Relaxed structures: Fm-3m KBr(100) on P-4m2 InGaSb2(001) [zincblende (100)]

2 cells of KBr(100) on 2 of InGaSb2(001), with [010] along [110]; the film is strained by −4.0% and −4.0% in the plane and +0.5% along its normal. The learned potential PET-MAD placed the film on the substrate, for up to three pairs of terminations. DFT then relaxed up to 6 Å on each side of the interface, with the rest of the substrate held and the rest of the film rigid, and the same atoms of each slab alone.

The interface (12 Br, 8 Ga, 8 In, 12 K and 16 Sb atoms), relaxed in r2SCAN+rVV10:
56
Lattice="4.4447 4.4447 0 -4.4447 4.4447 0 0 0 56" pbc="T T F"
In -0.002 0.01 6.87
Sb -0.004 2.684 7.021
Sb -0.002 6.226 7.02
Ga -2.228 2.229 8.566
Ga 2.219 2.226 8.565
Sb 2.245 4.449 10.092
Sb -2.244 4.451 10.093
In 0 0 11.791
In 0 4.445 11.791
Sb 0 2.222 13.498
Sb 0 6.667 13.498
Ga -2.222 2.222 14.985
Ga 2.222 2.222 14.985
Sb -2.222 4.445 16.471
Sb 2.222 4.445 16.471
In 0 0 18.179
In 0 4.445 18.179
Sb 0 2.222 19.886
Sb 0 6.667 19.886
Ga -2.222 2.222 21.373
Ga 2.222 2.222 21.373
Sb -2.222 4.445 22.86
Sb 2.222 4.445 22.86
In 0 0 24.567
In 0 4.445 24.567
Sb -0.003 2.237 26.261
Sb -0.002 6.652 26.261
Ga 2.22 2.221 27.757
Ga 2.22 6.663 27.758
Sb -2.653 4.443 29.281
Sb 2.644 4.443 29.288
In -0.006 4.435 29.86
Br -0.02 2.465 32.619
Br -0.016 6.439 32.639
K -2.475 4.454 32.753
K 2.438 4.45 32.763
K -0.034 2.307 35.94
K -0.03 6.595 35.946
Br 2.267 4.449 36.018
Br -2.331 4.454 36.013
Br -0.039 2.232 39.272
K -2.261 4.454 39.272
K 2.183 4.454 39.272
Br -0.039 6.676 39.272
K -0.039 2.232 42.561
Br -2.261 4.454 42.561
Br 2.183 4.454 42.561
K -0.039 6.676 42.561
Br -0.032 2.237 45.847
Br -0.032 6.682 45.847
K -2.253 4.46 45.856
K 2.191 4.46 45.856
K -0.038 2.234 49.129
K -0.038 6.678 49.129
Br -2.261 4.457 49.153
Br 2.184 4.457 49.153

The strained slab of Fm-3m KBr(100) alone (12 Br and 12 K atoms), relaxed in r2SCAN+rVV10:
24
Lattice="4.4447 4.4447 0 -4.4447 4.4447 0 0 0 30.24" pbc="T T F"
Br -0.045 2.243 6.878
K -2.259 4.469 6.919
K 2.179 4.461 6.92
Br -0.037 6.692 6.893
K -0.043 2.234 10.182
Br -2.25 4.47 10.197
Br 2.18 4.458 10.198
K -0.033 6.69 10.189
Br -0.045 2.234 13.481
K -2.268 4.456 13.481
K 2.177 4.456 13.481
Br -0.045 6.678 13.481
K -0.045 2.234 16.77
Br -2.268 4.456 16.77
Br 2.177 4.456 16.77
K -0.045 6.678 16.77
Br -0.038 2.239 20.056
K -2.26 4.461 20.065
K 2.185 4.461 20.065
Br -0.038 6.684 20.056
K -0.044 2.235 23.338
K -0.044 6.68 23.338
Br -2.267 4.459 23.362
Br 2.178 4.459 23.362

The interface (12 Br, 8 Ga, 8 In, 12 K and 16 Sb atoms), relaxed in r2SCAN+rVV10:
56
Lattice="4.4447 4.4447 0 -4.4447 4.4447 0 0 0 56" pbc="T T F"
Ga 2.224 2.224 6.679
Sb -2.216 4.168 6.686
Sb 2.224 4.727 6.691
In 0.003 0.003 8.472
In 0 4.449 8.475
Sb 0.005 2.225 10.207
Sb -0.005 6.671 10.207
Ga -2.222 2.222 11.675
Ga 2.222 2.222 11.675
Sb -2.222 4.445 13.161
Sb 2.222 4.445 13.161
In 0 0 14.869
In 0 4.445 14.869
Sb 0 2.222 16.576
Sb 0 6.667 16.576
Ga -2.222 2.222 18.063
Ga 2.222 2.222 18.063
Sb -2.222 4.445 19.55
Sb 2.222 4.445 19.55
In 0 0 21.257
In 0 4.445 21.257
Sb 0 2.222 22.965
Sb 0 6.667 22.965
Ga -2.222 2.222 24.451
Ga 2.222 2.222 24.451
Sb -2.219 4.441 25.924
Sb 2.225 4.45 25.928
In -0.001 4.4 27.634
In 0.009 8.842 27.632
Sb 0.302 2.191 29.41
Sb -0.291 6.637 29.414
Ga 2.229 6.537 29.698
Br 2.241 5.317 32.557
K 0.125 2.997 32.879
K -0.057 7.47 32.875
Br -2.176 5.13 33.038
K 2.273 5.287 36.103
Br 0.089 3.025 36.178
K -2.167 5.213 36.224
Br 0.017 7.474 36.175
K 0.064 3.038 39.468
Br -2.159 5.261 39.468
Br 2.286 5.261 39.468
K 0.063 7.483 39.468
Br 0.064 3.038 42.757
K -2.159 5.261 42.757
K 2.286 5.261 42.757
Br 0.063 7.483 42.757
Br -2.152 5.266 46.043
Br 2.293 5.266 46.043
K 0.071 3.044 46.052
K 0.071 7.488 46.052
Br 0.064 3.041 49.349
K -2.157 5.263 49.325
K 2.287 5.263 49.325
Br 0.064 7.486 49.349
